Relaxed structures from a DFT study of interstitial H in amorphous In-Ga-Zn oxide (In:Ga:Zn = 3:1:1)

They can include metastable forms and reference structures, such as a clean host or a free molecule. Learned potentials proposed many of the starting structures, and made any amorphous part.

A periodic cell (Ga14HIn42O98Zn14, charge -1), relaxed in r2SCAN:
169
Lattice="12.9117 0 0 0 12.9117 0 0 0 12.9117" pbc="T T T"
O 7.85 2.899 0.022
O 0.599 3.422 0.003
O 2.419 5.447 0.038
O 10.602 3.054 0.153
O 12.308 6.069 0.346
O 10.125 7.917 0.264
O 2.163 8.265 0.494
In 12.114 1.726 0.621
Zn 8.801 9.378 0.603
O 10.938 12.762 0.638
O 8.056 12.446 0.711
O 8.982 5.631 0.873
O 4.915 8.784 0.862
In 6.109 11.289 0.868
In 3.712 6.895 1.123
O 0.848 0.506 1.19
O 3.876 11.48 1.171
O 12.106 9.517 1.282
In 7.076 1.486 1.393
In 12.805 11.54 1.44
In 4.01 0.801 1.453
In 0.9 5.214 1.524
Ga 7.144 5.989 1.58
O 3.008 2.777 1.686
In 9.276 3.684 1.689
In 10.857 6.494 1.742
O 5.297 5.677 1.771
Zn 0.899 8.594 1.928
O 5.842 0.078 2.267
O 9.306 10.226 2.286
In 9.543 12.432 2.318
O 8.973 1.67 2.496
O 5.774 2.812 2.533
O 10.921 4.579 2.568
O 7.309 7.58 2.594
O 2.803 5.854 2.826
O 0.197 6.976 2.759
In 4.135 4.157 2.878
O 7.794 4.672 2.867
In 5.586 8.728 2.924
O 1.147 10.418 2.862
O 6.489 10.562 2.934
Zn 3.025 11.095 2.937
O 12.232 1.833 3.02
Zn 10.982 9.605 3.027
In 1.527 2.019 3.063
O 11.418 11.689 3.097
O 2.961 0.215 3.209
O 0.831 4.1 3.339
O 10.175 7.481 3.426
O 3.634 9.243 3.361
Ga 6.656 3.721 3.931
Zn 8.171 10.293 3.89
Zn 6.325 12.338 4.001
In 11.795 3.692 4.17
O 8.358 12.235 4.301
In 12.168 0.138 4.435
Zn 9.15 2.043 4.39
In 1.341 6.073 4.367
In 8.334 7.373 4.419
O 3.227 2.809 4.471
O 11.83 9.037 4.695
O 5.226 4.59 4.767
O 7.285 2.277 4.895
Ga 11.325 7.308 4.906
In 0.715 9.963 4.908
O 1.144 0.947 4.96
O 12.189 5.727 5.145
O 5.664 8.27 5.096
In 3.397 0.802 5.23
O 10.473 0.928 5.323
O 9.957 3.591 5.322
O 7.587 5.793 5.44
O 1.726 7.914 5.424
In 3.67 8.821 5.407
O 5.059 12.513 5.391
O 8.3 9.225 5.479
O 2.553 10.659 5.589
Zn 5.734 6.34 5.741
O 12.688 11.594 5.837
O 12.43 2.985 6.215
In 3.55 3.989 6.224
O 10.015 7.274 6.232
O 1.681 5.051 6.295
In 9.228 12.471 6.303
Ga 0.787 1.754 6.574
In 9.066 5.037 6.644
O 3.953 6.207 6.588
Ga 6.982 2.101 6.67
Zn 6.655 9.096 6.836
O 2.547 2.035 7.029
Zn 10.553 2.365 6.964
Ga 9.73 8.986 7.048
In 12.642 4.952 7.083
O 10.197 10.844 7.087
O 7.459 0.309 7.171
O 5.262 1.763 7.228
In 2.16 7.035 7.428
Ga 2.478 10.668 7.447
O 7.937 3.377 7.537
In 5.439 12.41 7.464
O 3.292 8.99 7.615
O 6.049 7.265 7.654
In 12.073 11.617 7.819
O 3.327 12.253 7.756
O 10.809 4.334 7.871
O 0.133 6.843 7.852
O 0.214 0.672 8.005
O 9.92 0.851 8.016
O 5.83 10.441 7.976
O 4.503 4.17 8.119
O 8.265 9.072 8.202
O 0.899 10.453 8.348
Ga 4.806 6 8.42
O 8.728 5.778 8.604
O 10.95 8.879 8.64
In 2.261 0.764 8.832
Ga 5.025 2.593 8.891
In 7.413 7.375 9.206
In 8.119 0.676 9.259
Zn 7.4 4.256 9.261
O 3.308 6.799 9.261
Zn 4.092 8.683 9.425
Ga 10.128 4.819 9.539
In 12.174 7.476 9.621
O 6.001 12.768 9.582
O 6.646 2.501 9.847
O 6.125 5.671 9.797
O 3.763 1.75 9.872
In 12.876 2.268 9.897
In 9.584 9.763 9.932
O 11.88 11.57 9.966
In 6.405 10.724 10.069
O 8.418 11.524 10.186
O 5.849 8.709 10.345
H 11.978 12.446 10.395
O 11.196 3.438 10.472
O 0.687 6.105 10.53
In 0.92 10.521 10.48
O 2.181 12.359 10.492
O 10.844 6.153 10.634
O 8.6 8.078 10.74
O 8.767 4.389 10.835
O 2.65 9.216 10.764
O 9.201 1.172 10.986
In 4.434 0.183 11.126
O 12.591 8.875 11.146
In 2.298 7.071 11.343
O 12.742 0.909 11.525
Zn 5.405 5.527 11.619
Ga 9.382 2.847 11.701
In 12.365 4.814 11.662
O 4.966 11.134 11.688
Zn 6.208 2.687 11.793
O 4.66 3.811 11.844
In 9.022 6.455 11.899
O 4.336 7.098 11.935
O 10.124 10.297 11.982
In 9.475 12.302 12.044
Ga 1.404 0.116 12.183
Ga 5.978 8.285 12.242
O 2.941 1.131 12.46
In 2.772 3.329 12.545
Ga 11.439 9.075 12.543
O 6.899 6.647 12.594
O 1.18 11.156 12.588
O 5.597 1.034 12.716
O 7.139 9.749 12.7
In 3.23 10.022 12.716

A periodic cell (Ga14HIn42O98Zn14, charge -1), relaxed in HSE06:
169
Lattice="12.9117 0 0 0 12.9117 0 0 0 12.9117" pbc="T T T"
O 7.805 2.899 0.031
O 10.558 3.015 0.148
O 2.406 5.457 0.057
O 10.126 7.918 0.267
O 12.28 6.045 0.378
O 2.18 8.273 0.497
In 12.102 1.724 0.564
Zn 8.804 9.382 0.62
O 10.922 12.763 0.616
O 8.053 12.448 0.709
O 8.973 5.623 0.868
O 4.913 8.753 0.882
In 6.11 11.291 0.878
In 3.716 6.886 1.124
O 0.817 0.526 1.181
O 3.89 11.473 1.155
O 12.112 9.542 1.263
In 4.01 0.806 1.44
In 7.062 1.481 1.396
In 12.808 11.558 1.432
In 0.899 5.237 1.532
Ga 7.126 5.981 1.588
O 2.999 2.78 1.691
In 9.269 3.677 1.694
O 5.284 5.646 1.744
In 10.823 6.478 1.746
Zn 0.9 8.609 1.919
O 5.836 0.073 2.258
O 9.314 10.243 2.298
In 9.545 12.443 2.303
O 8.954 1.668 2.492
O 5.75 2.788 2.538
O 10.885 4.578 2.587
O 7.279 7.552 2.634
O 7.772 4.643 2.848
O 2.82 5.858 2.841
O 0.229 6.98 2.753
In 4.13 4.158 2.879
In 5.587 8.742 2.939
O 1.147 10.437 2.856
O 6.488 10.567 2.939
Zn 3.029 11.107 2.917
O 12.225 1.849 3.035
In 1.503 2.031 3.041
Zn 11.004 9.634 3.01
O 11.423 11.727 3.074
O 2.957 0.238 3.18
O 0.819 4.112 3.319
O 10.176 7.476 3.424
O 3.65 9.276 3.379
Ga 6.642 3.696 3.919
Zn 8.173 10.317 3.898
Zn 6.324 12.352 4.004
In 11.798 3.7 4.167
O 8.363 12.248 4.309
In 12.164 0.153 4.432
Zn 9.154 2.032 4.393
In 1.351 6.08 4.362
In 8.351 7.386 4.431
O 3.219 2.843 4.47
O 11.876 9.033 4.644
O 5.238 4.587 4.758
O 1.143 0.956 4.931
O 7.292 2.281 4.902
Ga 11.335 7.324 4.894
In 0.726 9.988 4.896
O 12.197 5.742 5.134
O 5.633 8.265 5.105
In 3.402 0.847 5.181
O 10.475 0.918 5.335
O 9.97 3.586 5.324
O 1.744 7.9 5.432
In 3.658 8.828 5.407
O 5.036 12.548 5.385
O 7.617 5.821 5.458
O 8.286 9.225 5.474
O 2.541 10.643 5.622
Zn 5.74 6.336 5.738
O 12.672 11.593 5.816
O 12.451 2.99 6.218
In 3.547 3.997 6.227
O 10.047 7.318 6.228
O 1.68 5.054 6.282
In 9.235 12.473 6.318
Ga 0.803 1.745 6.558
O 3.961 6.172 6.606
Ga 6.99 2.085 6.672
In 9.054 5.005 6.654
Zn 6.652 9.082 6.84
O 2.57 1.997 6.997
Zn 10.571 2.362 6.963
In 12.639 4.963 7.059
Ga 9.736 8.995 7.063
O 10.214 10.848 7.082
O 7.456 0.292 7.163
O 5.28 1.751 7.237
In 2.174 7.02 7.426
O 7.924 3.374 7.533
Ga 2.488 10.64 7.475
In 5.428 12.415 7.454
O 3.298 8.966 7.621
O 6.045 7.252 7.667
In 12.103 11.604 7.809
O 3.35 12.198 7.832
O 10.818 4.347 7.861
O 0.162 6.812 7.888
O 0.243 0.643 7.965
O 9.881 0.866 8.015
O 5.853 10.458 7.959
O 4.494 4.148 8.121
O 8.269 9.05 8.207
Ga 4.804 5.976 8.425
O 0.901 10.433 8.359
O 8.739 5.758 8.609
O 10.935 8.883 8.668
In 2.264 0.744 8.818
Ga 5.025 2.576 8.89
In 7.416 7.349 9.197
In 8.107 0.653 9.258
Zn 7.416 4.242 9.271
O 3.311 6.781 9.262
Zn 4.09 8.653 9.443
Ga 10.165 4.817 9.545
In 12.178 7.494 9.623
O 6.011 12.766 9.578
O 6.129 5.657 9.797
O 3.771 1.713 9.857
In 0.041 2.304 9.915
O 6.635 2.502 9.856
In 9.548 9.733 9.945
In 6.384 10.726 10.044
O 11.917 11.596 9.95
O 8.403 11.5 10.19
O 5.852 8.718 10.357
H 12.014 12.472 10.367
O 11.306 3.497 10.453
In 0.921 10.532 10.49
O 2.174 12.361 10.497
O 0.689 6.16 10.569
O 10.841 6.178 10.633
O 8.575 8.051 10.742
O 8.808 4.362 10.828
O 2.647 9.221 10.778
O 9.176 1.159 10.987
In 4.426 0.171 11.123
O 12.58 8.897 11.144
In 2.306 7.092 11.362
O 12.754 0.923 11.516
Zn 5.395 5.529 11.615
Ga 9.307 2.82 11.733
In 12.386 4.857 11.664
O 4.968 11.135 11.676
Zn 6.156 2.676 11.792
O 4.623 3.818 11.845
In 9.026 6.452 11.905
O 4.33 7.101 11.938
O 10.109 10.293 11.971
In 9.458 12.292 12.04
Ga 1.406 0.122 12.176
Ga 5.984 8.283 12.253
O 2.938 1.135 12.465
Ga 11.43 9.085 12.539
In 2.756 3.337 12.565
O 6.899 6.645 12.604
O 1.188 11.171 12.594
O 5.58 1.024 12.718
O 7.126 9.741 12.747
In 3.24 10.02 12.714
O 0.595 3.433 12.89
